Relaxed structures from a DFT study of N on C's site next to a vacancy of Si in SiC (P63mc)

They can include metastable forms and reference structures, such as a clean host or a free molecule. Learned potentials proposed many of the starting structures, and made any amorphous part.

A periodic cell (C199NSi199, net moment 1 μB), relaxed in r2SCAN:
399
Lattice="15.3894 0 0 -7.6947 13.3276 0 0 0 20.1543" pbc="T T T"
Si 6.156 0 0
Si 9.233 0 0
Si 7.694 2.666 -0.001
Si 6.156 5.332 -0.001
Si 9.233 5.332 -0.001
Si -4.618 7.997 0
Si 4.617 7.997 0
Si 7.694 7.997 0
Si -6.156 10.662 0
Si -3.078 10.662 0
Si 0 10.662 0
Si 3.078 10.662 0
Si 6.155 10.662 0
C 0 0 1.887
C 6.156 0 1.889
C 9.233 0 1.889
C 1.54 2.665 1.883
C 4.619 2.667 1.885
C 7.694 2.666 1.889
C 10.77 2.667 1.885
C 13.849 2.665 1.883
C -3.08 5.332 1.885
C 0 5.332 1.882
C 3.079 5.332 1.885
C 6.156 5.332 1.889
C 9.233 5.332 1.889
C -4.618 7.997 1.889
C -1.541 7.998 1.885
C 1.541 7.998 1.885
C 4.617 7.997 1.889
C 7.694 7.997 1.889
C -6.156 10.663 1.889
C -3.078 10.662 1.889
C 0 10.662 1.889
C 3.078 10.662 1.889
C 6.156 10.663 1.889
C -4.617 13.326 1.885
C 4.616 13.326 1.885
Si 0 1.777 2.512
Si 3.081 1.776 2.51
Si 6.156 1.777 2.519
Si 9.233 1.777 2.519
Si 12.308 1.776 2.51
Si -1.541 4.443 2.509
Si 1.54 4.443 2.509
Si 4.617 4.443 2.518
Si 7.694 4.443 2.52
Si 10.772 4.443 2.518
Si -3.079 7.108 2.518
Si 0 7.111 2.509
Si 3.078 7.108 2.518
Si 6.156 7.109 2.52
Si 9.233 7.109 2.52
Si -4.617 9.774 2.52
Si -1.539 9.774 2.519
Si 1.539 9.774 2.519
Si 4.617 9.774 2.52
Si 7.694 9.774 2.52
Si -6.156 12.44 2.519
Si -3.078 12.439 2.519
Si 0 12.439 2.52
Si 3.078 12.439 2.519
Si 6.155 12.44 2.519
C 0 1.778 4.405
C 3.085 1.774 4.4
C 6.156 1.777 4.416
C 9.233 1.777 4.416
C 12.304 1.774 4.4
C -1.542 4.444 4.401
C 1.541 4.444 4.401
C 4.617 4.443 4.414
C 7.694 4.443 4.416
C 10.772 4.443 4.414
C -3.079 7.108 4.414
C 0 7.115 4.4
C 3.078 7.108 4.414
C 6.156 7.109 4.415
C 9.233 7.109 4.415
C -4.618 9.774 4.416
C -1.54 9.773 4.416
C 1.539 9.773 4.416
C 4.617 9.774 4.416
C 7.694 9.775 4.416
C -6.157 12.441 4.415
C -3.079 12.439 4.416
C 0 12.439 4.416
C 3.078 12.439 4.416
C 6.156 12.441 4.415
Si 0 0.004 5.038
Si 3.077 0.003 5.038
Si 6.155 0 5.039
Si 9.234 0 5.039
Si 12.312 0.003 5.038
Si -1.535 2.671 5.016
Si 1.535 2.671 5.016
Si 4.616 2.666 5.039
Si 7.694 2.666 5.039
Si 10.773 2.666 5.039
Si -3.078 5.331 5.036
Si 0 5.321 5.011
Si 3.077 5.331 5.036
Si 6.156 5.332 5.039
Si 9.233 5.332 5.039
Si -4.617 7.997 5.038
Si -1.539 7.994 5.038
Si 1.538 7.994 5.038
Si 4.617 7.997 5.038
Si 7.694 7.998 5.039
Si -6.156 10.664 5.039
Si -3.079 10.662 5.039
Si 0 10.661 5.039
Si 3.078 10.662 5.039
Si 6.156 10.664 5.039
C 1.708 2.578 6.849
C 13.681 2.578 6.849
C 0 5.505 6.847
C 0 -0.001 6.928
C 6.155 0 6.929
C 9.234 0 6.929
C 4.629 2.668 6.93
C 7.694 2.666 6.929
C 10.76 2.668 6.93
C 3.085 5.334 6.927
C 6.157 5.333 6.929
C 9.231 5.333 6.929
C 12.304 5.334 6.927
C -1.543 7.998 6.93
C 1.543 7.998 6.93
C 4.619 7.997 6.928
C 7.694 7.998 6.928
C 10.77 7.997 6.928
C -6.157 10.662 6.929
C -3.078 10.662 6.929
C 0 10.66 6.929
C 3.077 10.662 6.929
C 6.157 10.662 6.929
C -4.615 13.323 6.93
C 4.614 13.323 6.93
Si 1.525 0.889 7.566
Si 4.616 0.891 7.558
Si 7.694 0.889 7.558
Si 10.773 0.891 7.558
Si 13.864 0.889 7.566
Si 3.082 3.567 7.565
Si 6.16 3.557 7.56
Si 9.229 3.557 7.56
Si 12.307 3.567 7.565
Si -1.552 6.204 7.566
Si 1.551 6.204 7.566
Si 4.62 6.222 7.559
Si 7.694 6.222 7.559
Si 10.769 6.222 7.559
Si -3.082 8.884 7.56
Si 0 8.88 7.559
Si 3.081 8.884 7.56
Si 6.157 8.886 7.559
Si 9.232 8.886 7.559
Si -4.618 11.548 7.56
Si 4.618 11.548 7.56
Si -1.539 11.55 7.558
Si 1.538 11.55 7.558
Si 7.694 11.551 7.559
C 1.52 0.913 9.459
C 4.613 0.891 9.455
C 7.694 0.889 9.454
C 10.776 0.891 9.455
C 13.869 0.913 9.459
C 3.049 3.558 9.458
C 6.149 3.555 9.456
C 9.24 3.555 9.456
C 12.34 3.558 9.458
C -1.528 6.189 9.458
C 1.527 6.189 9.458
C 4.615 6.219 9.456
C 7.694 6.22 9.455
C 10.774 6.219 9.456
C -3.075 8.878 9.456
C 0 8.879 9.454
C 3.074 8.878 9.456
C 6.155 8.886 9.455
C 9.234 8.886 9.455
C -1.54 11.55 9.454
C 1.539 11.55 9.454
C -4.621 11.557 9.456
C 4.62 11.557 9.456
C 7.694 11.554 9.456
N 0 3.552 9.672
Si 0 0.002 10.084
Si 3.07 0.012 10.078
Si 6.154 0.001 10.077
Si 9.235 0.001 10.077
Si 12.319 0.012 10.078
Si -1.499 2.689 10.085
Si 1.499 2.689 10.085
Si 4.603 2.666 10.079
Si 7.694 2.666 10.078
Si 10.786 2.666 10.079
Si -3.078 5.33 10.084
Si 0 5.282 10.086
Si 3.077 5.33 10.084
Si 6.155 5.331 10.079
Si 9.234 5.331 10.079
Si -4.617 7.996 10.079
Si -1.533 7.983 10.078
Si 1.532 7.983 10.078
Si 4.617 7.996 10.079
Si 7.694 7.997 10.078
Si -6.157 10.664 10.079
Si -3.078 10.662 10.078
Si 0 10.659 10.077
Si 3.078 10.662 10.078
Si 6.156 10.664 10.079
C 0 0 11.971
C 3.076 0.002 11.967
C 6.155 0 11.966
C 9.234 0 11.966
C 12.313 0.002 11.967
C 1.542 2.664 11.975
C 4.615 2.666 11.967
C 7.694 2.666 11.967
C 10.774 2.666 11.967
C 13.846 2.664 11.975
C -3.078 5.331 11.971
C 0 5.335 11.975
C 3.078 5.331 11.971
C 6.155 5.331 11.968
C 9.233 5.331 11.968
C -4.617 7.997 11.968
C -1.539 7.994 11.967
C 1.538 7.994 11.967
C 4.617 7.997 11.968
C 7.694 7.997 11.967
C -6.156 10.663 11.968
C -3.079 10.662 11.966
C 0 10.661 11.965
C 3.078 10.662 11.966
C 6.156 10.663 11.968
Si 0 1.779 12.604
Si 3.077 1.778 12.601
Si 6.155 1.778 12.596
Si 9.234 1.778 12.596
Si 12.312 1.778 12.601
Si -1.539 4.442 12.604
Si 1.538 4.442 12.604
Si 4.617 4.443 12.599
Si 7.694 4.443 12.598
Si 10.772 4.443 12.599
Si -3.078 7.108 12.599
Si 0 7.107 12.601
Si 3.078 7.108 12.599
Si 6.156 7.108 12.598
Si 9.233 7.108 12.598
Si -4.617 9.774 12.597
Si -1.539 9.772 12.595
Si 1.539 9.772 12.595
Si 4.617 9.774 12.597
Si 7.694 9.774 12.598
Si -6.156 12.44 12.599
Si -3.079 12.439 12.596
Si 0 12.439 12.595
Si 3.079 12.439 12.596
Si 6.156 12.44 12.599
C 0 1.777 14.498
C 3.079 1.776 14.496
C 6.155 1.777 14.492
C 9.233 1.777 14.492
C 12.31 1.776 14.496
C -1.54 4.443 14.498
C 1.539 4.443 14.498
C 4.617 4.442 14.494
C 7.694 4.443 14.493
C 10.772 4.442 14.494
C -3.078 7.109 14.494
C 0 7.109 14.496
C 3.078 7.109 14.494
C 6.156 7.108 14.493
C 9.233 7.108 14.493
C -4.617 9.774 14.493
C -1.539 9.773 14.491
C 1.539 9.773 14.491
C 4.617 9.774 14.493
C 7.694 9.774 14.493
C -6.156 12.439 14.494
C -3.078 12.439 14.491
C 0 12.439 14.491
C 3.078 12.439 14.491
C 6.155 12.439 14.494
Si 0 0 15.117
Si 3.078 0 15.117
Si 6.156 0 15.114
Si 9.233 0 15.114
Si 12.311 0 15.117
Si -1.54 2.665 15.118
Si 1.539 2.665 15.118
Si 4.617 2.665 15.117
Si 7.694 2.665 15.115
Si 10.772 2.665 15.117
Si -3.079 5.331 15.117
Si 0 5.332 15.118
Si 3.078 5.331 15.117
Si 6.156 5.331 15.116
Si 9.233 5.331 15.116
Si -4.617 7.997 15.116
Si -1.539 7.997 15.116
Si 1.539 7.997 15.116
Si 4.617 7.997 15.116
Si 7.694 7.997 15.116
Si -6.156 10.662 15.116
Si -3.078 10.662 15.115
Si 0 10.662 15.114
Si 3.077 10.662 15.115
Si 6.155 10.662 15.116
C 0 -0.001 17.005
C 3.078 -0.001 17.005
C 6.156 0 17.004
C 9.233 0 17.004
C 12.311 -0.001 17.005
C -1.54 2.665 17.006
C 1.539 2.665 17.006
C 4.617 2.666 17.005
C 7.694 2.665 17.004
C 10.771 2.666 17.005
C -3.079 5.332 17.005
C 0 5.332 17.006
C 3.078 5.332 17.005
C 6.156 5.331 17.005
C 9.233 5.331 17.005
C -4.618 7.997 17.005
C -1.54 7.997 17.005
C 1.539 7.997 17.005
C 4.617 7.997 17.005
C 7.694 7.997 17.005
C -6.156 10.662 17.005
C -3.078 10.662 17.004
C 0 10.662 17.004
C 3.077 10.662 17.004
C 6.156 10.662 17.005
Si 1.539 0.888 17.635
Si 4.617 0.888 17.635
Si 7.694 0.889 17.635
Si 10.772 0.888 17.635
Si 13.85 0.888 17.635
Si 0 3.554 17.634
Si 3.078 3.554 17.635
Si 6.156 3.554 17.635
Si 9.233 3.554 17.635
Si 12.311 3.554 17.635
Si -1.54 6.22 17.635
Si 1.539 6.22 17.635
Si 4.617 6.22 17.635
Si 7.694 6.22 17.636
Si 10.772 6.22 17.635
Si -3.079 8.886 17.635
Si 0 8.886 17.635
Si 3.078 8.886 17.635
Si 6.156 8.885 17.636
Si 9.233 8.885 17.636
Si -4.617 11.55 17.635
Si -1.539 11.551 17.635
Si 1.539 11.551 17.635
Si 4.616 11.55 17.635
Si 7.694 11.55 17.635
C 1.539 0.888 19.529
C 4.617 0.888 19.53
C 7.694 0.889 19.531
C 10.772 0.888 19.53
C 13.85 0.888 19.529
C 0 3.554 19.528
C 3.079 3.555 19.529
C 6.156 3.555 19.53
C 9.232 3.555 19.53
C 12.31 3.555 19.529
C -1.54 6.22 19.529
C 1.539 6.22 19.529
C 4.618 6.22 19.53
C 7.694 6.22 19.531
C 10.771 6.22 19.53
C -3.079 8.886 19.53
C 0 8.886 19.53
C 3.079 8.886 19.53
C 6.156 8.885 19.531
C 9.233 8.885 19.531
C -4.617 11.55 19.53
C 4.616 11.55 19.53
C -1.539 11.551 19.531
C 1.539 11.551 19.531
C 7.694 11.55 19.531
Si -1.54 2.665 20.15
Si 1.539 2.665 20.15
Si 0 5.332 20.149
Si 0 0 20.152
Si 3.078 -0.001 20.151
Si 12.311 -0.001 20.151
Si 4.618 2.666 20.151
Si 10.771 2.666 20.151
Si -3.079 5.332 20.151
Si 3.079 5.332 20.151
Si -1.54 7.997 20.151
Si 1.54 7.997 20.151

A periodic cell (C199NSi199, charge -1, net moment 2 μB), relaxed in r2SCAN:
399
Lattice="15.3894 0 0 -7.6947 13.3276 0 0 0 20.1543" pbc="T T T"
Si -0.001 0.002 0
Si 3.077 0.001 -0.001
Si 6.155 0.001 -0.001
Si 9.233 0 0
Si 12.312 0.002 0.001
Si -1.539 2.666 0
Si 1.538 2.666 -0.001
Si 4.616 2.666 0
Si 7.694 2.666 0
Si 10.773 2.666 0.001
Si -3.077 5.33 0
Si 0 5.331 -0.001
Si 3.077 5.332 0
Si 6.155 5.332 0
Si 9.234 5.331 0.001
Si -4.617 7.997 -0.001
Si -1.539 7.996 -0.001
Si 1.539 7.996 0
Si 4.617 7.997 0
Si 7.694 7.997 0
Si -6.157 10.663 -0.001
Si -3.079 10.663 -0.001
Si 0 10.662 -0.001
Si 3.078 10.662 0
Si 6.155 10.663 0.001
C 0 0.002 1.89
C 3.078 0.001 1.888
C 6.156 0.001 1.889
C 9.233 0.001 1.888
C 12.312 0.003 1.891
C -1.537 2.667 1.89
C 1.539 2.667 1.89
C 4.617 2.666 1.889
C 7.695 2.666 1.889
C 10.775 2.666 1.891
C -3.076 5.331 1.89
C 0.001 5.332 1.89
C 3.079 5.332 1.889
C 6.157 5.332 1.889
C 9.234 5.332 1.89
C -4.616 7.997 1.888
C -1.538 7.997 1.888
C 1.539 7.998 1.889
C 4.618 7.998 1.889
C 7.695 7.998 1.89
C -6.155 10.663 1.888
C -3.078 10.663 1.888
C 0 10.663 1.889
C 3.078 10.663 1.889
C 6.156 10.663 1.89
Si 0 1.78 2.525
Si 3.078 1.779 2.521
Si 6.157 1.778 2.52
Si 9.235 1.778 2.521
Si 12.316 1.78 2.527
Si -1.537 4.442 2.525
Si 1.54 4.444 2.522
Si 4.618 4.444 2.521
Si 7.696 4.443 2.521
Si 10.774 4.443 2.522
Si -3.077 7.109 2.52
Si 0.001 7.108 2.521
Si 3.079 7.109 2.521
Si 6.157 7.109 2.521
Si 9.235 7.109 2.521
Si -4.617 9.774 2.52
Si -1.539 9.774 2.52
Si 1.539 9.775 2.52
Si 4.618 9.776 2.521
Si 7.695 9.775 2.521
Si -6.155 12.441 2.52
Si -3.078 12.44 2.52
Si 0 12.44 2.52
Si 3.078 12.441 2.521
Si 6.156 12.441 2.522
C 0.003 1.781 4.42
C 3.079 1.779 4.417
C 6.158 1.778 4.415
C 9.235 1.777 4.413
C 12.321 1.783 4.425
C -1.535 4.444 4.42
C 1.542 4.445 4.417
C 4.619 4.444 4.415
C 7.697 4.443 4.416
C 10.775 4.443 4.415
C -3.077 7.11 4.413
C 0.002 7.109 4.417
C 3.08 7.11 4.415
C 6.157 7.11 4.416
C 9.235 7.109 4.416
C -4.616 9.775 4.415
C -1.538 9.774 4.415
C 1.54 9.776 4.415
C 4.618 9.776 4.416
C 7.695 9.776 4.416
C -6.154 12.44 4.413
C -3.077 12.44 4.415
C 0 12.44 4.415
C 3.078 12.442 4.413
C 6.157 12.442 4.415
Si 0.002 0.003 5.042
Si 3.078 0.002 5.04
Si 6.156 0.001 5.04
Si 9.235 0.001 5.041
Si 12.312 0.004 5.044
Si 1.54 2.669 5.046
Si 4.619 2.667 5.04
Si 7.698 2.666 5.041
Si 10.776 2.665 5.044
Si -3.075 5.332 5.042
Si 0.003 5.332 5.046
Si 3.08 5.333 5.041
Si 6.159 5.332 5.041
Si 9.238 5.331 5.043
Si -4.615 7.997 5.041
Si -1.538 7.997 5.04
Si 1.541 7.999 5.04
Si 4.619 8 5.04
Si 7.697 7.998 5.041
Si -6.155 10.665 5.041
Si -3.078 10.663 5.04
Si 0.001 10.663 5.04
Si 3.079 10.666 5.041
Si 6.157 10.667 5.043
Si -1.529 2.672 5.066
C 0.003 0.004 6.92
C 3.078 0.003 6.928
C 6.156 0.001 6.927
C 9.233 0 6.928
C 12.309 0.006 6.922
C 1.544 2.67 6.932
C 4.622 2.667 6.926
C 7.698 2.666 6.928
C 10.776 2.662 6.922
C -3.073 5.332 6.92
C 0.006 5.334 6.932
C 3.083 5.335 6.928
C 6.16 5.333 6.928
C 9.239 5.33 6.931
C -4.615 7.997 6.927
C -1.537 7.996 6.928
C 1.543 8.001 6.926
C 4.62 8.001 6.928
C 7.697 7.999 6.929
C -6.155 10.665 6.927
C -3.078 10.663 6.928
C 0 10.663 6.927
C 3.079 10.666 6.928
C 6.157 10.668 6.931
C -1.514 2.68 6.972
Si 1.534 0.893 7.555
Si 4.617 0.891 7.559
Si 7.696 0.889 7.56
Si 10.776 0.891 7.562
Si 13.85 0.894 7.583
Si 0.028 3.571 7.602
Si 3.086 3.557 7.563
Si 6.161 3.555 7.56
Si 9.242 3.55 7.566
Si 12.316 3.552 7.583
Si -1.538 6.214 7.555
Si 1.545 6.226 7.563
Si 4.622 6.223 7.559
Si 7.701 6.22 7.561
Si 10.781 6.216 7.564
Si -3.077 8.884 7.559
Si 0.001 8.885 7.559
Si 3.08 8.89 7.559
Si 6.159 8.891 7.561
Si 9.237 8.888 7.56
Si -4.618 11.553 7.559
Si -1.539 11.551 7.559
Si 1.539 11.552 7.56
Si 4.617 11.561 7.566
Si 7.696 11.561 7.564
N 0.237 3.692 9.348
C 13.839 0.72 9.408
C 1.524 0.92 9.448
C 12.16 3.63 9.408
C -1.52 6.192 9.448
C 4.615 0.891 9.453
C 7.689 0.886 9.455
C 10.761 0.883 9.456
C 9.218 3.547 9.459
C 3.101 3.557 9.455
C 6.158 3.556 9.454
C 1.553 6.239 9.455
C 4.625 6.225 9.453
C 7.7 6.221 9.455
C 10.776 6.231 9.458
C -3.073 8.881 9.454
C 0.001 8.883 9.453
C 3.08 8.887 9.454
C 6.159 8.89 9.455
C 9.237 8.888 9.454
C 1.533 11.547 9.455
C 4.603 11.542 9.459
C 7.705 11.549 9.458
C -4.619 11.559 9.454
C -1.541 11.55 9.454
Si 1.526 2.706 10.045
Si 0.028 5.3 10.045
Si -0.011 0.021 10.086
Si 3.067 0.016 10.073
Si 6.152 0 10.076
Si 9.23 -0.001 10.078
Si 12.306 0.011 10.087
Si 4.623 2.669 10.076
Si 7.691 2.664 10.079
Si 10.779 2.657 10.087
Si -3.065 5.312 10.086
Si 3.086 5.337 10.073
Si 6.161 5.333 10.076
Si 9.242 5.326 10.075
Si -4.615 7.997 10.078
Si -1.532 7.98 10.073
Si 1.545 8.001 10.076
Si 4.62 8.002 10.076
Si 7.698 7.999 10.076
Si -6.155 10.664 10.078
Si -3.079 10.662 10.076
Si -0.003 10.66 10.076
Si 3.074 10.66 10.079
Si 6.155 10.673 10.075
C 1.522 2.677 11.935
C 0.001 5.312 11.935
C 3.072 0.003 11.962
C 6.151 -0.001 11.966
C 4.614 2.666 11.966
C 7.688 2.663 11.969
C 10.76 2.66 11.974
C -3.081 5.334 11.97
C 3.079 5.332 11.965
C 6.156 5.332 11.966
C 9.234 5.33 11.967
C -4.617 7.998 11.968
C -1.54 7.991 11.962
C 1.537 7.995 11.966
C 4.617 7.998 11.966
C 7.695 7.998 11.967
C -6.155 10.662 11.968
C -3.08 10.661 11.966
C -0.004 10.66 11.966
C 3.072 10.659 11.969
C 6.154 10.664 11.967
C -7.694 13.325 11.97
C 1.532 13.324 11.969
C 4.605 13.321 11.974
C 13.832 2.656 12.106
Si -0.025 1.785 12.568
Si 3.063 1.784 12.579
Si 6.151 1.777 12.597
Si 9.23 1.776 12.598
Si 12.313 1.779 12.583
Si -1.545 4.418 12.568
Si 1.533 4.44 12.586
Si 4.616 4.443 12.593
Si 7.695 4.441 12.595
Si 10.775 4.436 12.594
Si -3.08 7.102 12.595
Si -0.002 7.093 12.579
Si 3.077 7.108 12.593
Si 6.156 7.109 12.595
Si 9.234 7.106 12.595
Si -4.619 9.773 12.596
Si -1.541 9.769 12.593
Si 1.535 9.771 12.597
Si 4.615 9.776 12.595
Si 7.693 9.776 12.595
Si -6.163 12.442 12.595
Si -3.084 12.441 12.593
Si -0.004 12.437 12.596
Si 3.074 12.438 12.598
Si 6.151 12.446 12.593
C 0.008 1.772 14.491
C 3.072 1.78 14.481
C 6.151 1.776 14.493
C 9.226 1.774 14.496
C 12.294 1.768 14.503
C 1.536 4.442 14.486
C 4.616 4.443 14.491
C 7.693 4.442 14.493
C 10.771 4.44 14.494
C -1.54 4.453 14.491
C -3.081 7.109 14.492
C -0.001 7.103 14.481
C 3.077 7.108 14.491
C 6.155 7.108 14.492
C 9.232 7.107 14.493
C -4.619 9.773 14.493
C -1.542 9.771 14.49
C 1.535 9.771 14.493
C 4.615 9.774 14.493
C 7.693 9.774 14.493
C -6.157 12.437 14.492
C -3.082 12.439 14.49
C -0.005 12.437 14.493
C 3.071 12.435 14.496
C 6.152 12.44 14.494
Si -0.001 0.004 15.111
Si 3.073 0.002 15.109
Si 6.152 -0.001 15.113
Si 9.23 -0.001 15.115
Si 12.305 0.001 15.116
Si 1.533 2.663 15.11
Si 4.611 2.665 15.109
Si 7.691 2.664 15.115
Si 10.77 2.661 15.116
Si 13.846 2.664 15.089
Si -3.076 5.329 15.111
Si -0.006 5.328 15.11
Si 3.074 5.33 15.111
Si 6.155 5.331 15.113
Si 9.235 5.329 15.113
Si -4.618 7.996 15.114
Si -1.54 7.992 15.109
Si 1.535 7.993 15.109
Si 4.615 7.997 15.113
Si 7.694 7.997 15.113
Si -6.158 10.663 15.114
Si -3.08 10.662 15.112
Si -0.003 10.66 15.113
Si 3.074 10.661 15.115
Si 6.154 10.665 15.113
C 3.076 0.002 17.002
C 6.153 0 17.005
C 9.231 -0.001 17.007
C 15.388 -0.001 17.005
C 1.538 2.667 17.004
C 4.614 2.666 17.002
C 7.692 2.666 17.006
C 10.768 2.666 17.009
C 13.849 2.665 16.996
C 0 5.331 17.004
C 3.076 5.331 17.003
C 6.154 5.331 17.004
C 9.232 5.331 17.005
C 12.309 5.331 17.005
C -1.539 7.995 17.002
C 1.537 7.995 17.002
C 4.616 7.996 17.004
C 7.693 7.997 17.005
C 10.771 7.996 17.005
C -3.079 10.662 17.004
C -0.002 10.661 17.005
C 3.076 10.661 17.006
C 6.154 10.662 17.005
C 9.232 10.662 17.005
C 4.614 13.325 17.009
Si 1.536 0.89 17.632
Si 4.614 0.889 17.633
Si 7.693 0.889 17.635
Si 10.772 0.889 17.635
Si 13.848 0.891 17.631
Si -0.004 3.552 17.63
Si 3.075 3.554 17.633
Si 6.153 3.554 17.633
Si 9.233 3.554 17.636
Si 12.312 3.552 17.631
Si -1.54 6.217 17.632
Si 1.537 6.218 17.633
Si 4.615 6.219 17.633
Si 7.694 6.219 17.634
Si 10.772 6.218 17.634
Si -3.078 8.884 17.632
Si -0.001 8.884 17.633
Si 3.076 8.884 17.633
Si 6.155 8.886 17.634
Si 9.233 8.885 17.634
Si -4.619 11.552 17.632
Si -1.54 11.551 17.634
Si 1.537 11.55 17.635
Si 4.616 11.551 17.636
Si 7.693 11.552 17.634
C 1.538 0.889 19.53
C 4.616 0.889 19.53
C 7.694 0.889 19.531
C 10.772 0.889 19.532
C 13.85 0.89 19.53
C -0.001 3.554 19.529
C 3.077 3.555 19.531
C 6.155 3.555 19.53
C 9.233 3.555 19.533
C 12.312 3.554 19.53
C -1.539 6.22 19.53
C 1.539 6.22 19.531
C 4.616 6.22 19.53
C 7.694 6.22 19.531
C 10.772 6.22 19.532
C -3.078 8.885 19.53
C 0 8.885 19.53
C 3.077 8.885 19.53
C 6.155 8.886 19.531
C 9.233 8.886 19.531
C -4.617 11.552 19.53
C -1.54 11.551 19.53
C 1.538 11.551 19.531
C 4.616 11.551 19.533
C 7.694 11.551 19.532
